Relaxed structures: La2AgP2O

Films of La2AgP2O with (110) faces were cut to different thicknesses. Each has the bulk's composition, and bare surfaces. Indices refer to the conventional cell of the ordered crystal (C2/m). The in-plane lattice was held at the bulk's, and all atoms relaxed.

La2AgP2O (C2/m), relaxed in r2SCAN+D3(BJ):
{"group": "C2/m", "cell": {"a": 15.162, "b": 4.328, "c": 10.105, "beta": 131.03}, "sites": [["Ag", "4i", 0.0891, 0.5, 0.8781], ["La", "4i", 0.1334, 0, 0.311], ["La", "4i", 0.1719, 0, 0.7304], ["O", "4i", 0.2214, 0.5, 0.3704], ["P", "4i", 0.0465, 0.5, 0.4502], ["P", "4i", 0.1518, 0, 0.0311]]}

The (110) surface of La2AgP2O (C2/m), 4.0 Å film, relaxed in HSE06:
12
Lattice="7.9157 -0.069 0 -1.4488 7.877 0 0 0 15.9592" pbc="T T F"
La 4.1 2.598 6.634
O 5.917 3.846 6.814
Ag 2.413 7.153 6.754
P 2.074 4.657 7.027
P 1.343 0.312 7.668
La 5.547 5.912 7.94
La -0.303 2.895 8.019
P 5.35 0.618 8.291
P 3.17 4.151 8.932
O -0.673 4.961 9.146
Ag 2.831 1.655 9.205
La 1.144 6.209 9.325

The (110) surface of La2AgP2O (C2/m), 4.0 Å film, relaxed in PBEsol:
12
Lattice="7.7785 -0.0008 0 -1.3566 7.8061 0 0 0 15.9592" pbc="T T F"
La 4.08 2.644 6.562
O 5.874 3.881 6.794
Ag 2.369 7.181 6.892
P 2.084 4.694 7.037
P 1.286 0.279 7.675
La 5.458 5.918 7.918
La -0.229 2.869 8.041
P 5.299 0.702 8.285
P 3.144 4.093 8.922
Ag 2.859 1.606 9.067
O -0.646 4.905 9.166
La 1.148 6.143 9.398

The (110) surface of La2AgP2O (C2/m), 4.0 Å film, relaxed in r2SCAN:
12
Lattice="7.9589 -0.0773 0 -1.4649 7.8879 0 0 0 15.9592" pbc="T T F"
La 4.126 2.595 6.611
O 5.944 3.85 6.807
Ag 2.478 7.134 6.813
P 2.083 4.662 7.028
P 1.338 0.29 7.674
La 5.574 5.921 7.938
La -0.311 2.892 8.022
P 5.39 0.635 8.286
P 3.18 4.151 8.931
Ag 2.785 1.678 9.146
O -0.681 4.963 9.152
La 1.138 6.218 9.349

The (110) surface of La2AgP2O (C2/m), 4.0 Å film, relaxed in r2SCAN+D3(BJ):
12
Lattice="7.8812 -0.0652 0 -1.439 7.8551 0 0 0 15.9592" pbc="T T F"
La 4.083 2.58 6.598
O 5.902 3.828 6.8
Ag 2.406 7.141 6.806
P 2.075 4.654 7.027
P 1.34 0.302 7.628
La 5.516 5.907 7.916
La -0.29 2.879 8.043
P 5.324 0.629 8.331
P 3.15 4.132 8.933
Ag 2.819 1.645 9.153
O -0.677 4.958 9.159
La 1.142 6.206 9.361

The (110) surface of La2AgP2O (C2/m), 8.0 Å film, relaxed in HSE06:
24
Lattice="7.9157 -0.069 0 -1.4488 7.877 0 0 0 19.9809" pbc="T T F"
P 0.943 7.667 6.512
La 6.864 5.38 6.735
La 4.107 2.378 6.902
O 6.2 3.277 7.155
Ag 3.317 7.173 7.33
P 1.556 3.951 7.733
Ag 1.312 1.385 8.133
P 3.515 4.883 8.195
O 6.729 5.624 8.894
P 4.761 1.001 9.383
La 1.104 6.599 9.406
La 6.768 3.19 9.53
La 5.169 6.548 10.451
P 0.709 0.929 10.598
La 2.917 3.208 10.575
O 5.208 4.114 11.087
Ag 4.158 0.545 11.848
P 0.506 4.924 11.786
P 2.465 5.855 12.248
Ag 0.704 2.634 12.651
O 5.737 6.461 12.826
La -0.086 7.428 13.079
La 5.072 4.357 13.246
P 3.078 2.14 13.469

The (110) surface of La2AgP2O (C2/m), 8.0 Å film, relaxed in PBEsol:
24
Lattice="7.7785 -0.0008 0 -1.3566 7.8061 0 0 0 19.9809" pbc="T T F"
P 0.99 7.612 6.587
La 6.707 5.459 6.752
La 4.071 2.387 6.881
O 6.133 3.331 7.139
Ag 3.341 7.175 7.455
P 1.558 3.937 7.727
Ag 1.374 1.423 8.214
P 3.518 4.879 8.192
O 6.643 5.644 8.914
P 4.697 1.045 9.384
La 1.114 6.53 9.424
La 6.702 3.223 9.5
La 5.112 6.545 10.481
P 0.695 0.918 10.597
La 2.922 3.238 10.557
O 5.171 4.123 11.067
Ag 4.018 0.539 11.767
P 0.517 4.889 11.789
P 2.477 5.832 12.254
Ag 0.695 2.594 12.526
O 5.681 6.437 12.842
La -0.036 7.381 13.1
La 5.107 4.308 13.229
P 3.046 2.157 13.394

The (110) surface of La2AgP2O (C2/m), 8.0 Å film, relaxed in r2SCAN:
24
Lattice="7.9589 -0.0773 0 -1.4649 7.8879 0 0 0 19.9809" pbc="T T F"
P 0.931 7.68 6.535
La 6.855 5.411 6.728
La 4.127 2.376 6.881
O 6.218 3.289 7.145
Ag 3.319 7.205 7.392
P 1.55 3.958 7.721
Ag 1.336 1.401 8.15
P 3.516 4.894 8.164
O 6.757 5.627 8.905
P 4.794 1.006 9.391
La 1.083 6.6 9.413
La 6.816 3.184 9.525
La 5.176 6.553 10.456
P 0.704 0.921 10.59
La 2.949 3.215 10.568
O 5.235 4.11 11.076
Ag 4.162 0.526 11.831
P 0.517 4.92 11.817
P 2.482 5.856 12.26
Ag 0.713 2.609 12.589
O 5.773 6.448 12.836
La -0.094 7.438 13.1
La 5.137 4.326 13.253
P 3.101 2.135 13.445

The (110) surface of La2AgP2O (C2/m), 8.0 Å film, relaxed in r2SCAN+D3(BJ):
24
Lattice="7.8812 -0.0652 0 -1.439 7.8551 0 0 0 19.9809" pbc="T T F"
P 0.934 7.648 6.529
La 6.77 5.413 6.726
La 4.086 2.368 6.868
O 6.175 3.278 7.126
Ag 3.32 7.179 7.392
P 1.545 3.945 7.721
Ag 1.312 1.389 8.153
P 3.507 4.877 8.177
O 6.693 5.619 8.903
P 4.747 1.007 9.386
La 1.084 6.575 9.412
La 6.756 3.181 9.513
La 5.133 6.536 10.468
P 0.7 0.921 10.595
La 2.924 3.207 10.569
O 5.196 4.098 11.078
Ag 4.135 0.538 11.828
P 0.501 4.905 11.804
P 2.463 5.837 12.26
Ag 0.688 2.603 12.589
O 5.714 6.439 12.855
La -0.078 7.414 13.113
La 5.119 4.304 13.255
P 3.074 2.135 13.451

The (110) surface of La2AgP2O (C2/m), 12.1 Å film, relaxed in HSE06:
36
Lattice="7.9157 -0.069 0 -1.4488 7.877 0 0 0 24.0026" pbc="T T F"
P 0.892 7.695 6.477
La 6.79 5.421 6.698
La 4.043 2.403 6.868
O 6.146 3.322 7.097
Ag 3.263 7.167 7.294
P 1.529 3.96 7.749
Ag 1.317 1.411 8.154
P 3.484 4.898 8.222
O 6.699 5.634 8.872
P 4.759 1.023 9.305
La 1.037 6.589 9.356
La 6.727 3.218 9.471
La 5.168 6.499 10.517
P 0.806 0.885 10.574
La 2.987 3.267 10.665
O 5.248 4.138 11.111
Ag 4.006 0.45 11.62
P 0.401 4.96 11.827
P 2.397 5.846 12.175
Ag 0.24 2.479 12.382
O 5.466 6.599 12.892
La -0.189 7.539 13.338
P 3.441 2.044 13.429
La 5.545 4.238 13.486
La 3.987 7.52 14.531
La 1.761 4.218 14.647
P 7.403 1.837 14.697
O 4.014 5.104 15.13
Ag 2.929 1.519 15.849
P -0.686 5.908 15.781
P 1.269 6.847 16.253
Ag -0.465 3.639 16.709
O 4.568 7.415 16.906
La 0.204 0.526 17.134
La 3.924 5.316 17.304
P 1.906 3.111 17.525

The (110) surface of La2AgP2O (C2/m), 12.1 Å film, relaxed in PBEsol:
36
Lattice="7.7785 -0.0008 0 -1.3566 7.8061 0 0 0 24.0026" pbc="T T F"
P 0.966 7.633 6.573
La 6.668 5.47 6.736
La 4.041 2.396 6.873
O 6.11 3.353 7.123
Ag 3.315 7.16 7.443
P 1.555 3.931 7.75
Ag 1.398 1.442 8.246
P 3.506 4.878 8.234
O 6.63 5.645 8.909
P 4.726 1.054 9.342
La 1.072 6.509 9.384
La 6.677 3.241 9.491
La 5.12 6.512 10.534
P 0.829 0.889 10.6
La 2.98 3.282 10.664
O 5.199 4.143 11.115
Ag 3.862 0.465 11.597
P 0.429 4.914 11.831
P 2.413 5.836 12.172
Ag 0.337 2.479 12.405
O 5.422 6.607 12.887
La -0.138 7.468 13.339
P 3.369 2.055 13.403
La 5.5 4.237 13.469
La 3.943 7.508 14.512
La 1.77 4.241 14.619
P 7.251 1.889 14.661
O 3.991 5.104 15.094
Ag 2.8 1.502 15.757
P -0.664 5.872 15.769
P 1.287 6.819 16.253
Ag -0.473 3.59 16.559
O 4.51 7.396 16.88
La 0.157 0.548 17.129
La 3.953 5.279 17.266
P 1.876 3.117 17.43

The (110) surface of La2AgP2O (C2/m), 12.1 Å film, relaxed in r2SCAN:
36
Lattice="7.9589 -0.0773 0 -1.4649 7.8879 0 0 0 24.0026" pbc="T T F"
P 0.878 7.712 6.498
La 6.779 5.453 6.689
La 4.056 2.403 6.85
O 6.159 3.337 7.087
Ag 3.263 7.196 7.352
P 1.519 3.968 7.735
Ag 1.331 1.431 8.166
P 3.477 4.907 8.202
O 6.72 5.642 8.877
P 4.786 1.028 9.315
La 1.015 6.6 9.361
La 6.764 3.216 9.465
La 5.173 6.508 10.513
P 0.786 0.901 10.566
La 3.003 3.263 10.667
O 5.263 4.137 11.106
Ag 4.047 0.446 11.627
P 0.402 4.964 11.835
P 2.4 5.852 12.168
Ag 0.22 2.483 12.376
O 5.498 6.602 12.896
La -0.201 7.554 13.336
P 3.48 2.027 13.436
La 5.588 4.231 13.49
La 3.997 7.523 14.537
La 1.787 4.217 14.641
P 7.44 1.823 14.687
O 4.041 5.097 15.126
Ag 2.936 1.498 15.837
P -0.675 5.909 15.801
P 1.283 6.848 16.268
Ag -0.461 3.62 16.65
O 4.602 7.402 16.916
La 0.21 0.525 17.153
La 3.982 5.286 17.314
P 1.924 3.104 17.505

The (110) surface of La2AgP2O (C2/m), 12.1 Å film, relaxed in r2SCAN+D3(BJ):
36
Lattice="7.8812 -0.0652 0 -1.439 7.8551 0 0 0 24.0026" pbc="T T F"
P 0.892 7.675 6.499
La 6.708 5.448 6.692
La 4.03 2.39 6.844
O 6.127 3.32 7.078
Ag 3.276 7.168 7.361
P 1.522 3.952 7.74
Ag 1.317 1.418 8.172
P 3.476 4.885 8.215
O 6.666 5.631 8.879
P 4.75 1.024 9.319
La 1.027 6.571 9.364
La 6.713 3.21 9.465
La 5.135 6.495 10.518
P 0.789 0.898 10.571
La 2.977 3.251 10.666
O 5.225 4.119 11.109
Ag 4.012 0.45 11.628
P 0.399 4.947 11.829
P 2.391 5.832 12.174
Ag 0.217 2.473 12.375
O 5.447 6.594 12.894
La -0.187 7.527 13.337
P 3.44 2.025 13.432
La 5.537 4.218 13.485
La 3.959 7.503 14.537
La 1.763 4.208 14.638
P 7.361 1.834 14.683
O 4.006 5.082 15.123
Ag 2.913 1.505 15.83
P -0.686 5.893 15.788
P 1.269 6.826 16.263
Ag -0.485 3.61 16.642
O 4.545 7.393 16.924
La 0.199 0.533 17.159
La 3.964 5.265 17.31
P 1.899 3.103 17.503
